Relaxed crystal structures

ScIn3N4 (P63mc), relaxed in r2SCAN:
{"group": "P6_3mc", "cell": {"a": 7.075, "c": 5.639}, "sites": [["Sc", "2b", "1/3", "2/3", 0.502], ["In", "6c", 0.1667, 0.8333, 0.0024], ["N", "2b", "1/3", "2/3", 0.8737], ["N", "6c", 0.17, 0.83, 0.3883]]}

Ba3Zn2Sc2As2O5 (I4/mmm), relaxed in r2SCAN:
{"group": "I4/mmm", "cell": {"a": 4.186, "c": 28.499}, "sites": [["Ba", "2b", 0, 0, 0.5], ["Ba", "4e", 0, 0, 0.3617], ["Sc", "4e", 0, 0, 0.0694], ["Zn", "4d", 0, 0.5, 0.25], ["As", "4e", 0, 0, 0.198], ["O", "8g", 0, 0.5, 0.0787], ["O", "2a", 0, 0, 0]]}

Ba3Cd2Sc2P2O5 (I4/mmm), relaxed in r2SCAN:
{"group": "I4/mmm", "cell": {"a": 4.233, "c": 28.565}, "sites": [["Ba", "2b", 0, 0, 0.5], ["Ba", "4e", 0, 0, 0.3638], ["Sc", "4e", 0, 0, 0.0689], ["Cd", "4d", 0, 0.5, 0.25], ["P", "4e", 0, 0, 0.1926], ["O", "8g", 0, 0.5, 0.0775], ["O", "2a", 0, 0, 0]]}

Ba3Zn2Sc2P2O5 (I4/mmm), relaxed in r2SCAN:
{"group": "I4/mmm", "cell": {"a": 4.153, "c": 28.153}, "sites": [["Ba", "2b", 0, 0, 0.5], ["Ba", "4e", 0, 0, 0.3591], ["Sc", "4e", 0, 0, 0.0704], ["Zn", "4d", 0, 0.5, 0.25], ["P", "4e", 0, 0, 0.2007], ["O", "8g", 0, 0.5, 0.0802], ["O", "2a", 0, 0, 0]]}

Ba3Cd2Sc2As2O5 (I4/mmm), relaxed in r2SCAN:
{"group": "I4/mmm", "cell": {"a": 4.26, "c": 28.946}, "sites": [["Ba", "2b", 0, 0, 0.5], ["Ba", "4e", 0, 0, 0.3662], ["Sc", "4e", 0, 0, 0.0678], ["Cd", "4d", 0, 0.5, 0.25], ["As", "4e", 0, 0, 0.1902], ["O", "8g", 0, 0.5, 0.0761], ["O", "2a", 0, 0, 0]]}

Ba3CdZnSc2As2O5 (I-4m2), relaxed in r2SCAN:
{"group": "I-4m2", "cell": {"a": 4.225, "c": 28.742}, "sites": [["Ba", "2b", 0, 0, 0.5], ["Ba", "4e", 0, 0, 0.3642], ["Sc", "4e", 0, 0, 0.0685], ["Zn", "2c", 0, 0.5, 0.25], ["Cd", "2d", 0, 0.5, 0.75], ["As", "4e", 0, 0, 0.1937], ["O", "4f", 0, 0.5, 0.0773], ["O", "4f", 0, 0.5, 0.9228], ["O", "2a", 0, 0, 0]]}

Ag2ScInTe4 (I-4), relaxed in r2SCANh:
{"group": "I-4", "cell": {"a": 6.508, "c": 12.87}, "sites": [["Ag", "2a", 0, 0, 0], ["Ag", "2c", 0, 0.5, 0.25], ["Sc", "2d", 0, 0.5, 0.75], ["In", "2b", 0, 0, 0.5], ["Te", "8g", 0.2524, 0.2504, 0.1255]]}

Ca3ScPS3 (P4/mmm), relaxed in r2SCAN:
{"group": "P4/mmm", "cell": {"a": 3.942, "c": 11.278}, "sites": [["Sc", "1a", 0, 0, 0], ["P", "1c", 0.5, 0.5, 0], ["S", "2g", 0, 0, 0.2422], ["Ca", "2h", 0.5, 0.5, 0.2472], ["Ca", "1b", 0, 0, 0.5], ["S", "1d", 0.5, 0.5, 0.5]]}

LiBa3Sc2InAs2O5 (I-4m2), relaxed in r2SCAN:
{"group": "I-4m2", "cell": {"a": 4.223, "c": 28.95}, "sites": [["Ba", "2b", 0, 0, 0.5], ["Ba", "4e", 0, 0, 0.365], ["Sc", "4e", 0, 0, 0.068], ["Li", "2c", 0, 0.5, 0.25], ["In", "2d", 0, 0.5, 0.75], ["As", "4e", 0, 0, 0.1936], ["O", "4f", 0, 0.5, 0.0762], ["O", "4f", 0, 0.5, 0.9227], ["O", "2a", 0, 0, 0]]}

LiBa3Sc2InSb2O5 (I-4m2), relaxed in r2SCANh:
{"group": "I-4m2", "cell": {"a": 4.287, "c": 30.023}, "sites": [["Ba", "2b", 0, 0, 0.5], ["Ba", "4e", 0, 0, 0.3718], ["Sc", "4e", 0, 0, 0.065], ["Li", "2c", 0, 0.5, 0.25], ["In", "2d", 0, 0.5, 0.75], ["Sb", "4e", 0, 0, 0.1898], ["O", "4f", 0, 0.5, 0.0724], ["O", "4f", 0, 0.5, 0.9266], ["O", "2a", 0, 0, 0]]}

NaBa3Sc2InAs2O5 (I-4m2), relaxed in r2SCAN:
{"group": "I-4m2", "cell": {"a": 4.265, "c": 29.139}, "sites": [["Ba", "2b", 0, 0, 0.5], ["Ba", "4e", 0, 0, 0.3671], ["Sc", "4e", 0, 0, 0.0673], ["Na", "2c", 0, 0.5, 0.25], ["In", "2d", 0, 0.5, 0.75], ["As", "4e", 0, 0, 0.1906], ["O", "4f", 0, 0.5, 0.0749], ["O", "4f", 0, 0.5, 0.9237], ["O", "2a", 0, 0, 0]]}

LiBa3Sc2GaAs2O5 (I-4m2), relaxed in r2SCANh:
{"group": "I-4m2", "cell": {"a": 4.175, "c": 28.578}, "sites": [["Ba", "2b", 0, 0, 0.5], ["Ba", "4e", 0, 0, 0.3621], ["Sc", "4e", 0, 0, 0.069], ["Li", "2c", 0, 0.5, 0.25], ["Ga", "2d", 0, 0.5, 0.75], ["As", "4e", 0, 0, 0.1982], ["O", "4f", 0, 0.5, 0.0778], ["O", "4f", 0, 0.5, 0.9209], ["O", "2a", 0, 0, 0]]}

Ca4ScO4N (I4/mmm), relaxed in r2SCANh:
{"group": "I4/mmm", "cell": {"a": 3.326, "c": 23.827}, "sites": [["Sc", "2a", 0, 0, 0], ["N", "2b", 0, 0, 0.5], ["O", "4e", 0, 0, 0.095], ["Ca", "4e", 0, 0, 0.1991], ["O", "4e", 0, 0, 0.3], ["Ca", "4e", 0, 0, 0.4022]]}

LiBaSr2Sc2GaAs2O5 (I-4m2), relaxed in r2SCAN:
{"group": "I-4m2", "cell": {"a": 4.136, "c": 27.436}, "sites": [["Ba", "2b", 0, 0, 0.5], ["Sr", "4e", 0, 0, 0.3632], ["Sc", "4e", 0, 0, 0.073], ["Li", "2c", 0, 0.5, 0.25], ["Ga", "2d", 0, 0.5, 0.75], ["As", "4e", 0, 0, 0.1951], ["O", "4f", 0, 0.5, 0.0815], ["O", "4f", 0, 0.5, 0.9164], ["O", "2a", 0, 0, 0]]}

LiBaSr2Sc2GaAs2O5 (Cmme), relaxed in r2SCAN:
{"group": "Cmme", "cell": {"a": 5.894, "b": 27.274, "c": 5.866}, "sites": [["Ga", "4a", 0.25, 0, 0], ["Li", "4b", 0.25, 0, 0.5], ["Ba", "4g", 0, 0.25, 0.7537], ["O", "4g", 0, 0.25, 0.2641], ["Sc", "8m", 0, 0.1767, 0.2519], ["As", "8m", 0, 0.0542, 0.2381], ["Sr", "8m", 0, 0.1132, 0.7533], ["O", "8j", 0.25, 0.1695, 0], ["O", "8k", 0.25, 0.1652, 0.5]]}

LiBaSr2Sc2GaAs2O5 (Imma), relaxed in r2SCAN:
{"group": "Imma", "cell": {"a": 11.751, "b": 27.379, "c": 5.862}, "sites": [["Ga", "8f", 0.1326, 0, 0], ["Li", "8f", 0.381, 0, 0], ["As", "8h", 0, 0.0536, 0.2252], ["As", "8g", 0.25, 0.5547, 0.25], ["Sc", "8h", 0, 0.1769, 0.2447], ["Sc", "8g", 0.25, 0.677, 0.25], ["Sr", "8h", 0, 0.1131, 0.7428], ["Sr", "8g", 0.25, 0.1137, 0.25], ["Ba", "4e", 0, 0.25, 0.7454], ["Ba", "4c", 0.25, 0.25, 0.25], ["O", "4e", 0, 0.25, 0.2447], ["O", "4d", 0.25, 0.25, 0.75], ["O", "16j", 0.1251, 0.1673, -0.0032], ["O", "16j", 0.3748, 0.1677, 0.0036]]}
